Relaxed point defects in BaCu2Se2 (Pnma)

Each is one defect in a periodic cell, named by the atoms that it adds and removes. Nearby atoms may have rearranged, and its site needn't be the most stable one. Unless it was free, the lattice is the bulk crystal's, which may come from another functional.

Se in place of one Ba atom (Ba11Cu24Se25, charge -3, atomic moments summing to 0.8 μB), relaxed in r2SCAN:
60
Lattice="-9.5761 0 0 0 0 -10.7834 0 -12.5932 0" pbc="T T T"
Se -1.488 -7.399 -10.362
Se -1.603 -11.393 -10.262
Cu -4.006 -7.411 -10.283
Cu -3.964 -3.352 -10.286
Se -1.475 -3.384 -10.329
Cu -4.79 -11.65 -9.886
Cu -9.242 -12.472 -9.49
Cu -0.401 -9.455 -9.54
Cu -0.477 -5.392 -9.527
Ba -7.249 -2.925 -9.068
Se -4.103 -1.247 -8.995
Se -6.98 -12.282 -8.895
Se -4.481 -9.419 -8.874
Se -4.581 -5.346 -8.904
Ba -7.224 -7.496 -8.789
Ba -2.443 -7.392 -7.288
Ba -2.46 -11.654 -7.187
Se -9.312 -5.311 -7.194
Ba -2.407 -3.19 -7.203
Cu -8.368 -11.536 -7.094
Se -9.446 -9.413 -7.13
Cu -5.592 -0.89 -7.093
Se -9.529 -1.135 -6.965
Cu -5.277 -9.382 -6.578
Cu -5.384 -5.224 -6.597
Cu -8.732 -3.228 -5.878
Se -6.247 -3.077 -5.907
Se -6.15 -11.504 -5.806
Cu -8.83 -7.377 -5.79
Se -6.308 -7.332 -5.745
Se -3.254 -5.326 -4.958
Se -3.241 -9.469 -4.908
Cu -0.71 -5.306 -4.904
Cu -0.746 -9.455 -4.825
Se -3.233 -1.115 -4.702
Cu -0.799 -1.086 -4.682
Cu -4.279 -11.59 -4.167
Cu -4.274 -7.397 -4.169
Cu -4.27 -3.236 -4.163
Se -0.18 -11.518 -3.56
Se -0.16 -3.265 -3.564
Ba -7.027 -1.04 -3.557
Ba -7.11 -9.512 -3.478
Se -0.195 -7.356 -3.512
Ba -7.066 -5.223 -3.442
Ba -2.315 -9.46 -1.877
Ba -2.35 -5.316 -1.909
Se -4.897 -11.504 -1.785
Se -4.992 -7.398 -1.798
Se -4.967 -3.252 -1.791
Ba -2.293 -1.101 -1.603
Cu -9.235 -11.426 -1.19
Cu -8.99 -7.381 -1.208
Cu -9.192 -3.455 -1.212
Se -8.483 -1.176 -0.746
Cu -6.864 -11.92 -0.477
Cu -5.52 -9.491 -0.379
Se -8.016 -9.442 -0.39
Se -7.96 -5.361 -0.359
Cu -5.484 -5.308 -0.436

Se in place of one Cu atom (Ba12Cu23Se25, charge +1), relaxed in r2SCAN:
60
Lattice="-9.5761 0 0 0 0 -10.7834 0 -12.5932 0" pbc="T T T"
Cu -3.993 -7.368 -10.291
Se -1.495 -7.332 -10.338
Cu -3.985 -3.143 -10.287
Se -1.491 -3.136 -10.327
Cu -4.043 -11.521 -10.206
Se -1.584 -11.526 -10.153
Cu -0.483 -9.45 -9.586
Cu -0.501 -5.233 -9.576
Cu -0.488 -1.006 -9.579
Se -4.576 -5.25 -8.962
Ba -7.285 -11.55 -8.931
Se -4.613 -9.427 -8.92
Se -4.607 -1.065 -8.929
Ba -7.234 -7.305 -8.834
Ba -7.252 -3.2 -8.824
Ba -2.504 -7.336 -7.306
Ba -2.511 -3.158 -7.3
Ba -2.525 -11.557 -7.199
Se -9.364 -9.398 -7.238
Se -9.398 -5.252 -7.185
Se -9.372 -1.084 -7.215
Cu -5.305 -9.436 -6.572
Cu -5.282 -5.247 -6.573
Cu -5.362 -1.077 -6.605
Cu -8.726 -11.519 -6
Cu -8.833 -7.338 -5.877
Cu -8.848 -3.166 -5.868
Se -6.294 -11.544 -5.812
Se -6.298 -7.34 -5.795
Se -6.314 -3.175 -5.803
Cu -0.839 -9.234 -5.008
Cu -0.875 -1.278 -5
Se -3.342 -9.393 -4.91
Se -3.253 -5.259 -4.935
Cu -0.742 -5.222 -4.896
Se -3.384 -1.109 -4.924
Se -0.682 -11.54 -4.195
Cu -4.298 -7.303 -4.164
Cu -4.288 -3.224 -4.161
Cu -4.199 -11.54 -4.087
Se -0.199 -7.323 -3.557
Ba -7.084 -5.253 -3.465
Se -0.202 -3.155 -3.538
Ba -7.016 -1.084 -3.458
Ba -7.062 -9.436 -3.445
Se -9.047 -11.594 -2.132
Ba -2.303 -5.245 -1.867
Ba -2.229 -9.489 -1.823
Se -4.97 -7.339 -1.774
Se -4.956 -3.152 -1.78
Ba -2.228 -0.988 -1.825
Se -4.953 -11.548 -1.74
Cu -8.979 -7.334 -1.208
Cu -8.981 -3.153 -1.204
Cu -5.53 -5.222 -0.47
Cu -5.534 -9.436 -0.439
Se -8.061 -5.245 -0.422
Cu -5.534 -1.085 -0.419
Se -8.015 -9.316 -0.33
Se -8.002 -1.172 -0.331

Ba in place of one Se atom (Ba13Cu24Se23, charge +2), loosely relaxed in r2SCAN:
60
Lattice="-9.5761 0 0 0 0 -10.7834 0 -12.5932 0" pbc="T T T"
Cu -4.094 -11.537 -10.437
Se -1.366 -11.54 -10.362
Cu -3.962 -7.287 -10.27
Se -1.429 -7.342 -10.313
Cu -3.968 -3.235 -10.273
Se -1.438 -3.145 -10.313
Cu -0.491 -5.236 -9.566
Cu -0.503 -9.439 -9.542
Cu -0.503 -1.056 -9.536
Se -4.543 -5.256 -8.974
Ba -7.206 -11.552 -8.856
Ba -7.243 -7.335 -8.899
Ba -7.247 -3.166 -8.893
Se -4.509 -9.44 -8.794
Se -4.506 -1.05 -8.799
Ba -2.401 -11.55 -7.382
Se -9.365 -9.419 -7.18
Ba -2.486 -7.334 -7.238
Se -9.392 -5.253 -7.211
Ba -2.494 -3.168 -7.246
Se -9.358 -1.074 -7.173
Cu -5.279 -5.229 -6.619
Cu -5.296 -9.456 -6.486
Cu -5.298 -0.993 -6.488
Cu -9.031 -11.519 -5.871
Cu -8.872 -7.264 -5.894
Se -6.306 -7.282 -5.862
Cu -8.87 -3.25 -5.901
Se -6.304 -3.179 -5.871
Se -6.516 -11.519 -5.729
Cu -4.303 -11.57 -4.905
Cu -0.848 -9.452 -4.931
Se -3.334 -5.26 -4.918
Cu -0.823 -5.235 -4.926
Cu -0.849 -1.078 -4.949
Se -3.291 -9.465 -4.839
Se -3.285 -1.071 -4.841
Cu -4.308 -7.366 -4.16
Cu -4.31 -3.162 -4.167
Ba -7.448 -1.31 -3.755
Ba -7.437 -9.146 -3.737
Se -0.331 -7.287 -3.584
Se -0.32 -3.214 -3.582
Se -0.247 -11.547 -3.538
Ba -7.079 -5.247 -3.478
Ba -5.773 -11.551 -2.155
Ba -2.354 -5.251 -1.86
Ba -2.215 -9.411 -1.809
Se -4.989 -7.38 -1.781
Se -4.975 -3.095 -1.793
Ba -2.203 -1.071 -1.804
Cu -8.987 -11.537 -1.191
Cu -9.064 -7.354 -1.208
Cu -9.068 -3.154 -1.209
Se -7.879 -9.464 -0.526
Cu -5.527 -5.222 -0.475
Se -7.894 -1.04 -0.526
Se -8.038 -5.249 -0.441
Cu -5.302 -9.312 -0.267
Cu -5.306 -1.196 -0.262

Ba in place of one Se atom (Ba13Cu24Se23, charge +4), relaxed in r2SCAN:
60
Lattice="-9.5761 0 0 0 0 -10.7834 0 -12.5932 0" pbc="T T T"
Se -1.401 -11.541 -10.4
Se -1.41 -7.339 -10.328
Cu -3.891 -7.179 -10.317
Cu -3.903 -3.338 -10.332
Se -1.426 -3.146 -10.333
Cu -3.736 -11.527 -9.871
Cu -0.502 -5.234 -9.57
Cu -0.609 -9.445 -9.475
Cu -0.606 -1.05 -9.473
Se -4.621 -9.477 -9.009
Se -4.591 -5.252 -8.982
Se -4.615 -1.008 -9.006
Ba -7.385 -7.282 -8.86
Ba -7.375 -11.554 -8.773
Ba -7.382 -3.223 -8.848
Ba -2.527 -7.339 -7.283
Ba -2.521 -3.167 -7.293
Ba -2.322 -11.561 -7.192
Se -9.376 -9.438 -7.164
Se -9.431 -5.259 -7.203
Se -9.371 -1.072 -7.16
Cu -5.309 -9.469 -6.603
Cu -5.288 -5.229 -6.615
Cu -5.313 -0.99 -6.605
Cu -8.848 -7.277 -5.89
Se -6.289 -7.321 -5.916
Cu -8.849 -3.241 -5.889
Se -6.291 -3.148 -5.912
Cu -8.888 -11.533 -5.81
Se -6.396 -11.528 -5.742
Se -3.29 -5.262 -4.961
Se -3.322 -9.467 -4.877
Cu -0.834 -9.437 -4.926
Cu -0.812 -5.229 -4.942
Se -3.312 -1.071 -4.883
Cu -0.829 -1.088 -4.928
Cu -4.309 -11.573 -4.586
Cu -4.301 -7.345 -4.288
Cu -4.304 -3.189 -4.293
Ba -7.297 -9.223 -3.697
Ba -7.295 -1.254 -3.7
Se -0.261 -11.545 -3.575
Se -0.251 -7.31 -3.623
Se -0.242 -3.18 -3.609
Ba -7.075 -5.251 -3.545
Ba -2.151 -9.317 -1.886
Se -4.888 -7.287 -1.907
Ba -2.259 -5.24 -1.915
Se -4.899 -3.178 -1.914
Ba -2.149 -1.161 -1.885
Ba -5.557 -11.554 -1.448
Cu -8.949 -11.536 -1.31
Cu -9.06 -7.302 -1.266
Cu -9.064 -3.174 -1.241
Se -7.985 -9.45 -0.513
Se -8.03 -5.243 -0.483
Cu -5.538 -5.227 -0.494
Se -8 -1.042 -0.502
Cu -5.654 -8.765 -0.284
Cu -5.672 -1.737 -0.259

Ba in place of one Se atom (Ba13Cu24Se23, charge -2), loosely relaxed in r2SCAN:
60
Lattice="-9.5761 0 0 0 0 -10.7834 0 -12.5932 0" pbc="T T T"
Se -1.524 -11.539 -10.376
Cu -4.097 -7.335 -10.352
Se -1.552 -7.305 -10.424
Se -1.606 -3.184 -10.404
Cu -4.153 -3.146 -10.309
Cu -4.291 -11.536 -10.177
Cu -0.578 -1.143 -9.663
Cu -0.537 -9.369 -9.6
Cu -0.512 -5.22 -9.619
Ba -7.598 -11.623 -9.048
Se -4.566 -9.307 -8.854
Se -4.585 -5.273 -8.921
Ba -7.249 -7.337 -8.77
Ba -7.214 -3.145 -8.823
Se -4.621 -1.052 -8.814
Ba -2.229 -7.272 -7.385
Ba -2.117 -11.571 -7.312
Ba -2.435 -3.188 -7.324
Se -9.376 -1.13 -7.254
Se -9.32 -9.441 -7.247
Se -9.359 -5.219 -7.249
Cu -4.882 -8.337 -6.65
Ba -5.528 -11.258 -6.473
Cu -5.179 -5.707 -6.532
Cu -5.199 -1.621 -6.488
Cu -9.056 -7.345 -5.793
Se -6.385 -3.488 -5.786
Cu -8.872 -3.172 -5.848
Cu -8.448 -11.558 -5.697
Se -6.666 -7.363 -5.574
Se -3.248 -9.431 -4.98
Se -3.24 -5.21 -4.988
Se -3.303 -0.969 -4.976
Cu -0.739 -9.435 -4.916
Cu -0.737 -5.213 -4.915
Cu -0.734 -1.082 -4.914
Cu -4.304 -7.296 -4.337
Cu -4.31 -3.124 -4.287
Cu -4.076 -11.505 -3.944
Se -0.384 -11.552 -3.569
Ba -7.141 -1.074 -3.59
Se -0.33 -7.317 -3.503
Se -0.259 -3.158 -3.547
Ba -7.233 -9.531 -3.426
Ba -7.186 -5.258 -3.348
Ba -2.425 -5.241 -1.959
Se -5.101 -11.548 -1.865
Ba -2.392 -9.444 -1.866
Se -5.025 -7.34 -1.871
Se -5.02 -3.157 -1.888
Ba -2.392 -1.05 -1.883
Cu -9.11 -11.571 -1.277
Cu -9.081 -7.341 -1.186
Cu -9.101 -3.23 -1.173
Se -8.064 -1.117 -0.514
Cu -5.481 -1.069 -0.492
Cu -5.497 -9.458 -0.424
Se -8.062 -9.432 -0.401
Cu -5.507 -5.227 -0.44
Se -8.041 -5.277 -0.339

Ba in place of one Se atom (Ba13Cu24Se23, charge +3, atomic moments summing to 0.5 μB), loosely relaxed in r2SCAN:
60
Lattice="-9.5761 0 0 0 0 -10.7834 0 -12.5932 0" pbc="T T T"
Se -1.407 -11.53 -10.385
Cu -4 -11.525 -10.266
Se -1.416 -7.337 -10.31
Cu -3.928 -7.246 -10.285
Cu -3.94 -3.259 -10.293
Se -1.427 -3.141 -10.316
Cu -0.485 -5.23 -9.569
Cu -0.575 -9.443 -9.511
Cu -0.523 -1.039 -9.536
Se -4.549 -5.248 -8.979
Ba -7.294 -7.312 -8.883
Ba -7.298 -3.187 -8.88
Se -4.516 -0.998 -8.856
Ba -7.268 -11.54 -8.797
Se -4.51 -9.488 -8.841
Ba -2.356 -11.552 -7.343
Ba -2.493 -3.17 -7.259
Se -9.371 -9.431 -7.177
Ba -2.5 -7.336 -7.243
Se -9.405 -5.255 -7.207
Se -9.36 -1.073 -7.183
Cu -5.278 -5.227 -6.621
Cu -5.309 -9.5 -6.51
Cu -5.304 -0.981 -6.511
Cu -9.002 -11.534 -5.852
Cu -8.865 -7.273 -5.898
Se -6.29 -7.305 -5.894
Cu -8.859 -3.244 -5.902
Se -6.291 -3.164 -5.887
Se -6.505 -11.529 -5.706
Cu -0.836 -1.085 -4.952
Cu -4.302 -11.57 -4.865
Se -3.295 -9.455 -4.877
Cu -0.842 -9.464 -4.937
Se -3.323 -5.256 -4.927
Cu -0.821 -5.226 -4.931
Se -3.282 -1.078 -4.88
Cu -4.304 -7.359 -4.184
Cu -4.303 -3.163 -4.19
Ba -7.418 -9.185 -3.734
Ba -7.419 -1.292 -3.745
Se -0.31 -7.293 -3.605
Se -0.295 -3.201 -3.597
Se -0.24 -11.558 -3.538
Ba -7.072 -5.242 -3.505
Ba -5.698 -11.543 -2.001
Ba -2.329 -5.242 -1.884
Ba -2.175 -9.377 -1.847
Se -4.972 -7.37 -1.804
Se -4.968 -3.101 -1.821
Ba -2.173 -1.103 -1.846
Cu -8.981 -11.532 -1.206
Cu -9.065 -7.349 -1.219
Cu -9.07 -3.163 -1.22
Se -7.89 -9.462 -0.523
Se -8.034 -5.248 -0.472
Cu -5.537 -5.219 -0.469
Se -7.924 -1.04 -0.513
Cu -5.411 -9.15 -0.204
Cu -5.45 -1.374 -0.201

Ba in place of one Se atom (Ba13Cu24Se23, charge +1, atomic moments summing to 0.6 μB), loosely relaxed in r2SCAN:
60
Lattice="-9.5761 0 0 0 0 -10.7834 0 -12.5932 0" pbc="T T T"
Cu -4.051 -11.51 -10.553
Se -1.393 -11.531 -10.369
Cu -3.986 -7.342 -10.256
Se -1.456 -7.337 -10.316
Se -1.448 -3.148 -10.303
Cu -3.966 -3.239 -10.239
Cu -0.485 -9.436 -9.565
Cu -0.487 -5.241 -9.566
Cu -0.495 -1.045 -9.554
Se -4.544 -5.267 -8.961
Ba -7.13 -11.558 -8.892
Ba -7.221 -7.348 -8.9
Ba -7.224 -3.159 -8.892
Se -4.526 -9.403 -8.792
Se -4.542 -1.115 -8.711
Ba -2.426 -11.541 -7.42
Se -9.361 -9.421 -7.199
Ba -2.486 -7.327 -7.247
Se -9.381 -5.261 -7.214
Ba -2.486 -3.165 -7.233
Se -9.357 -1.066 -7.185
Cu -5.284 -5.23 -6.612
Cu -5.291 -9.441 -6.48
Cu -5.307 -1.01 -6.405
Cu -9.041 -11.511 -5.875
Cu -8.868 -7.28 -5.884
Cu -8.882 -3.254 -5.898
Se -6.322 -7.28 -5.844
Se -6.33 -3.2 -5.831
Se -6.536 -11.511 -5.742
Cu -4.308 -11.527 -4.97
Cu -0.87 -1.056 -4.984
Se -3.269 -9.435 -4.857
Cu -0.821 -9.445 -4.934
Cu -0.809 -5.269 -4.927
Se -3.328 -5.246 -4.925
Se -3.289 -1.043 -4.822
Cu -4.303 -7.351 -4.158
Cu -4.317 -3.149 -4.153
Ba -7.515 -1.287 -3.759
Ba -7.375 -9.153 -3.655
Se -0.322 -7.299 -3.57
Se -0.354 -3.235 -3.584
Se -0.266 -11.53 -3.537
Ba -7.096 -5.251 -3.451
Ba -5.744 -11.668 -2.2
Ba -2.374 -5.241 -1.855
Ba -2.25 -9.396 -1.818
Se -4.993 -7.314 -1.779
Se -4.989 -3.09 -1.779
Ba -2.195 -1.077 -1.796
Cu -8.987 -11.539 -1.195
Cu -9.066 -7.362 -1.195
Cu -9.069 -3.155 -1.208
Se -7.901 -9.465 -0.506
Cu -5.52 -5.213 -0.477
Se -7.91 -1.048 -0.522
Cu -5.281 -9.369 -0.37
Se -8.048 -5.25 -0.425
Cu -5.18 -1.157 -0.242

Ba in place of one Se atom (Ba13Cu24Se23, charge -1, atomic moments summing to 0.5 μB), relaxed in r2SCAN:
60
Lattice="-9.5761 0 0 0 0 -10.7834 0 -12.5932 0" pbc="T T T"
Se -1.533 -11.54 -10.35
Se -1.552 -7.3 -10.422
Se -1.599 -3.177 -10.39
Cu -4.093 -7.34 -10.348
Cu -4.138 -3.147 -10.306
Cu -4.268 -11.529 -10.189
Cu -0.551 -9.366 -9.598
Cu -0.512 -5.221 -9.593
Cu -0.57 -1.127 -9.593
Ba -7.59 -11.612 -9.079
Se -4.566 -5.268 -8.937
Se -4.574 -9.311 -8.845
Ba -7.258 -7.35 -8.815
Ba -7.226 -3.153 -8.844
Se -4.606 -1.07 -8.833
Ba -2.25 -7.281 -7.373
Ba -2.124 -11.565 -7.296
Ba -2.398 -3.196 -7.323
Se -9.308 -9.433 -7.244
Se -9.346 -5.229 -7.237
Se -9.327 -1.119 -7.23
Cu -4.892 -8.37 -6.638
Cu -5.219 -5.588 -6.574
Ba -5.491 -11.326 -6.477
Cu -5.087 -1.69 -6.52
Cu -9.03 -7.354 -5.798
Se -6.402 -3.433 -5.772
Cu -8.872 -3.171 -5.849
Cu -8.417 -11.525 -5.7
Se -6.625 -7.305 -5.608
Se -3.26 -9.453 -4.987
Se -3.268 -5.235 -4.992
Se -3.307 -0.974 -4.976
Cu -0.735 -9.446 -4.923
Cu -0.748 -5.224 -4.919
Cu -0.73 -1.085 -4.924
Cu -4.295 -7.335 -4.3
Cu -4.309 -3.136 -4.279
Cu -4.11 -11.514 -3.927
Se -0.386 -11.561 -3.585
Se -0.283 -3.163 -3.566
Ba -7.138 -1.037 -3.599
Se -0.329 -7.335 -3.528
Ba -7.196 -9.533 -3.44
Ba -7.183 -5.243 -3.342
Ba -2.389 -9.441 -1.868
Se -5.036 -7.352 -1.853
Ba -2.417 -5.24 -1.933
Se -5.027 -3.151 -1.861
Ba -2.383 -1.05 -1.871
Se -5.101 -11.55 -1.812
Cu -9.149 -11.565 -1.286
Cu -9.082 -7.328 -1.205
Cu -9.139 -3.223 -1.195
Se -8.105 -1.12 -0.517
Cu -5.524 -1.077 -0.48
Cu -5.519 -9.452 -0.415
Se -8.094 -9.424 -0.439
Se -8.067 -5.264 -0.352
Cu -5.524 -5.23 -0.429

Ba in place of one Cu atom (Ba13Cu23Se24, charge +1), loosely relaxed in r2SCAN:
60
Lattice="-9.5761 0 0 0 0 -10.7834 0 -12.5932 0" pbc="T T T"
Se -1.532 -7.347 -10.388
Se -1.543 -3.145 -10.39
Cu -4.101 -11.527 -10.29
Se -1.612 -11.545 -10.313
Cu -4.033 -7.36 -10.308
Cu -4.046 -3.155 -10.314
Cu -0.472 -9.446 -9.66
Cu -0.477 -1.062 -9.659
Cu -0.511 -5.237 -9.6
Se -4.513 -5.253 -8.956
Se -4.533 -9.439 -8.925
Se -4.535 -1.06 -8.929
Ba -7.181 -11.551 -8.792
Ba -7.196 -7.197 -8.736
Ba -7.203 -3.295 -8.743
Se -9.355 -9.418 -7.271
Ba -2.451 -7.347 -7.321
Ba -2.451 -3.149 -7.324
Se -9.354 -1.079 -7.263
Ba -2.429 -11.551 -7.224
Se -9.407 -5.254 -7.2
Cu -5.3 -9.43 -6.599
Cu -5.302 -1.069 -6.6
Cu -5.196 -5.231 -6.549
Cu -8.765 -11.521 -5.99
Cu -8.851 -7.351 -5.862
Cu -8.848 -3.158 -5.859
Se -6.304 -11.541 -5.789
Se -6.297 -7.303 -5.786
Se -6.306 -3.185 -5.784
Se -3.345 -9.412 -4.974
Cu -0.811 -9.333 -5.009
Se -3.236 -5.254 -4.968
Cu -0.819 -1.186 -5.013
Se -3.356 -1.093 -4.972
Cu -0.734 -5.226 -4.912
Cu -4.291 -11.539 -4.174
Cu -4.277 -7.297 -4.179
Cu -4.277 -3.221 -4.183
Se -0.476 -11.553 -3.971
Ba -7.045 -9.323 -3.565
Se -0.245 -7.345 -3.578
Se -0.241 -3.144 -3.568
Ba -7.045 -1.173 -3.567
Ba -7.153 -5.245 -3.441
Ba -2.456 -9.388 -1.933
Ba -2.344 -5.245 -1.906
Ba -2.46 -1.101 -1.936
Se -5.133 -11.535 -1.799
Se -5.011 -7.3 -1.817
Se -5.016 -3.174 -1.824
Ba -8.766 -11.532 -1.344
Cu -9.136 -7.266 -1.245
Cu -9.138 -3.262 -1.231
Cu -5.486 -9.377 -0.407
Se -8.064 -5.258 -0.395
Cu -5.555 -5.223 -0.431
Cu -5.491 -1.093 -0.403
Se -7.892 -9.038 -0.231
Se -7.901 -1.469 -0.24

Cu in place of one Se atom (Ba12Cu25Se23, charge +1), loosely relaxed in r2SCAN:
60
Lattice="-9.5761 0 0 0 0 -10.7834 0 -12.5932 0" pbc="T T T"
Se -1.529 -11.541 -10.372
Cu -4.074 -11.531 -10.311
Cu -4.019 -7.362 -10.301
Se -1.479 -7.353 -10.35
Cu -4.021 -3.171 -10.295
Se -1.488 -3.137 -10.347
Cu -0.519 -9.459 -9.581
Cu -0.511 -5.238 -9.572
Cu -0.519 -1.033 -9.582
Se -4.574 -9.469 -8.985
Se -4.558 -5.26 -8.981
Se -4.569 -1.026 -8.991
Ba -7.257 -11.548 -8.892
Ba -7.268 -7.355 -8.906
Ba -7.274 -3.169 -8.9
Ba -2.467 -11.549 -7.279
Ba -2.476 -7.349 -7.276
Ba -2.483 -3.161 -7.28
Se -9.376 -9.457 -7.209
Se -9.37 -5.252 -7.204
Se -9.376 -1.04 -7.203
Cu -5.289 -9.452 -6.604
Cu -5.293 -5.238 -6.609
Cu -5.295 -1.027 -6.606
Cu -8.836 -11.521 -5.865
Cu -8.825 -7.365 -5.873
Se -6.297 -7.34 -5.862
Cu -8.826 -3.149 -5.874
Se -6.297 -3.144 -5.866
Se -6.315 -11.536 -5.816
Se -3.318 -9.479 -4.924
Cu -0.781 -9.449 -4.92
Se -3.283 -5.254 -4.942
Cu -0.755 -5.227 -4.913
Cu -0.796 -1.07 -4.928
Se -3.328 -1.026 -4.926
Cu -4.373 -11.537 -4.166
Cu -4.269 -7.359 -4.184
Cu -4.27 -3.151 -4.184
Se -0.218 -11.544 -3.582
Se -0.216 -7.341 -3.588
Se -0.216 -3.147 -3.581
Ba -7.124 -9.402 -3.522
Ba -7.081 -5.266 -3.52
Ba -7.132 -1.083 -3.529
Ba -2.287 -9.426 -1.906
Ba -2.308 -5.257 -1.892
Ba -2.279 -1.05 -1.893
Se -4.986 -7.371 -1.81
Se -4.984 -3.109 -1.815
Cu -5.018 -11.551 -1.743
Cu -9.058 -11.535 -1.222
Cu -9.056 -7.371 -1.215
Cu -9.06 -3.145 -1.211
Se -8.017 -9.472 -0.46
Cu -5.505 -9.458 -0.476
Cu -5.531 -5.223 -0.482
Cu -5.507 -1.055 -0.474
Se -8.026 -1.031 -0.468
Se -8.057 -5.255 -0.449

Cu in place of one Se atom (Ba12Cu25Se23, charge -1), relaxed in r2SCAN:
60
Lattice="-9.5761 0 0 0 0 -10.7834 0 -12.5932 0" pbc="T T T"
Se -1.546 -11.536 -10.365
Se -1.512 -7.349 -10.389
Se -1.517 -3.13 -10.384
Cu -4.187 -11.545 -10.35
Cu -4.049 -7.374 -10.317
Cu -4.05 -3.149 -10.311
Cu -0.51 -9.449 -9.627
Cu -0.523 -5.235 -9.583
Cu -0.514 -1.022 -9.597
Ba -7.224 -11.552 -8.955
Se -4.576 -5.26 -8.967
Se -4.537 -9.403 -8.888
Ba -7.25 -7.364 -8.881
Ba -7.26 -3.144 -8.878
Se -4.54 -1.108 -8.888
Ba -2.486 -11.545 -7.304
Ba -2.452 -7.346 -7.313
Ba -2.454 -3.16 -7.31
Se -9.376 -9.452 -7.245
Se -9.365 -5.256 -7.22
Se -9.368 -1.049 -7.23
Cu -5.287 -9.437 -6.568
Cu -5.306 -5.242 -6.596
Cu -5.288 -1.072 -6.568
Cu -8.827 -11.524 -5.885
Se -6.33 -11.547 -5.921
Cu -8.842 -7.372 -5.864
Cu -8.842 -3.148 -5.865
Se -6.322 -7.336 -5.811
Se -6.322 -3.162 -5.81
Se -3.245 -9.43 -5.001
Se -3.268 -5.257 -4.963
Se -3.254 -1.071 -5
Cu -0.729 -9.445 -4.925
Cu -0.732 -5.228 -4.912
Cu -0.734 -1.077 -4.925
Cu -4.24 -7.361 -4.188
Cu -4.224 -3.153 -4.18
Cu -4.392 -11.531 -4.056
Se -0.197 -11.548 -3.588
Se -0.216 -7.347 -3.574
Se -0.211 -3.144 -3.567
Ba -7.023 -9.484 -3.525
Ba -7.107 -5.253 -3.472
Ba -7.028 -1.007 -3.516
Ba -2.42 -9.499 -1.942
Ba -2.321 -5.24 -1.896
Ba -2.406 -0.983 -1.929
Cu -4.99 -11.539 -1.812
Se -5.014 -7.373 -1.808
Se -5.012 -3.104 -1.811
Cu -9.071 -11.539 -1.213
Cu -9.066 -7.367 -1.216
Cu -9.067 -3.143 -1.21
Se -8.03 -9.454 -0.46
Cu -5.529 -5.222 -0.474
Se -8.041 -1.05 -0.457
Cu -5.52 -9.565 -0.392
Se -8.055 -5.252 -0.42
Cu -5.514 -0.94 -0.395

Cu in place of one Se atom (Ba12Cu25Se23, charge -3), loosely relaxed in r2SCAN:
60
Lattice="-9.5761 0 0 0 0 -10.7834 0 -12.5932 0" pbc="T T T"
Cu -4.153 -11.521 -10.416
Se -1.577 -11.545 -10.359
Se -1.574 -7.331 -10.381
Se -1.566 -3.138 -10.397
Cu -4.082 -7.371 -10.313
Cu -4.083 -3.142 -10.313
Cu -0.538 -9.448 -9.644
Cu -0.569 -5.228 -9.577
Cu -0.511 -1.036 -9.643
Ba -7.131 -11.551 -9.012
Ba -7.248 -7.378 -8.866
Se -4.613 -5.252 -8.917
Se -4.569 -9.378 -8.838
Ba -7.253 -3.137 -8.835
Se -4.591 -1.169 -8.833
Ba -2.53 -11.54 -7.311
Se -9.383 -9.452 -7.261
Ba -2.459 -7.335 -7.321
Ba -2.447 -3.157 -7.325
Se -9.356 -5.254 -7.225
Se -9.379 -1.042 -7.242
Cu -5.283 -9.429 -6.508
Cu -5.356 -5.225 -6.541
Cu -5.288 -1.085 -6.502
Cu -8.841 -11.525 -5.879
Se -6.35 -11.547 -5.923
Cu -8.85 -7.378 -5.84
Se -6.352 -7.338 -5.768
Cu -8.858 -3.121 -5.794
Se -6.368 -3.161 -5.744
Se -3.227 -9.396 -5.002
Se -3.254 -5.243 -5.008
Se -3.232 -1.086 -5.009
Cu -0.71 -9.45 -4.924
Cu -0.723 -5.233 -4.917
Cu -0.717 -1.066 -4.913
Cu -4.273 -7.319 -4.191
Cu -4.231 -3.161 -4.185
Cu -4.396 -11.53 -4.076
Se -0.199 -11.558 -3.574
Se -0.24 -7.344 -3.559
Se -0.261 -3.146 -3.538
Ba -6.969 -9.502 -3.433
Ba -7.149 -5.249 -3.43
Ba -6.963 -1.014 -3.429
Ba -2.481 -9.479 -1.938
Ba -2.357 -5.239 -1.924
Ba -2.5 -0.987 -1.944
Cu -5.001 -11.537 -1.822
Se -5.024 -7.263 -1.84
Se -5.02 -3.21 -1.834
Cu -9.074 -11.575 -1.203
Cu -9.072 -7.366 -1.213
Cu -9.072 -3.151 -1.205
Cu -5.428 -9.551 -0.519
Cu -5.393 -0.929 -0.496
Se -8.093 -9.444 -0.424
Se -8.084 -5.258 -0.376
Cu -5.513 -5.226 -0.448
Se -8.058 -1.081 -0.41
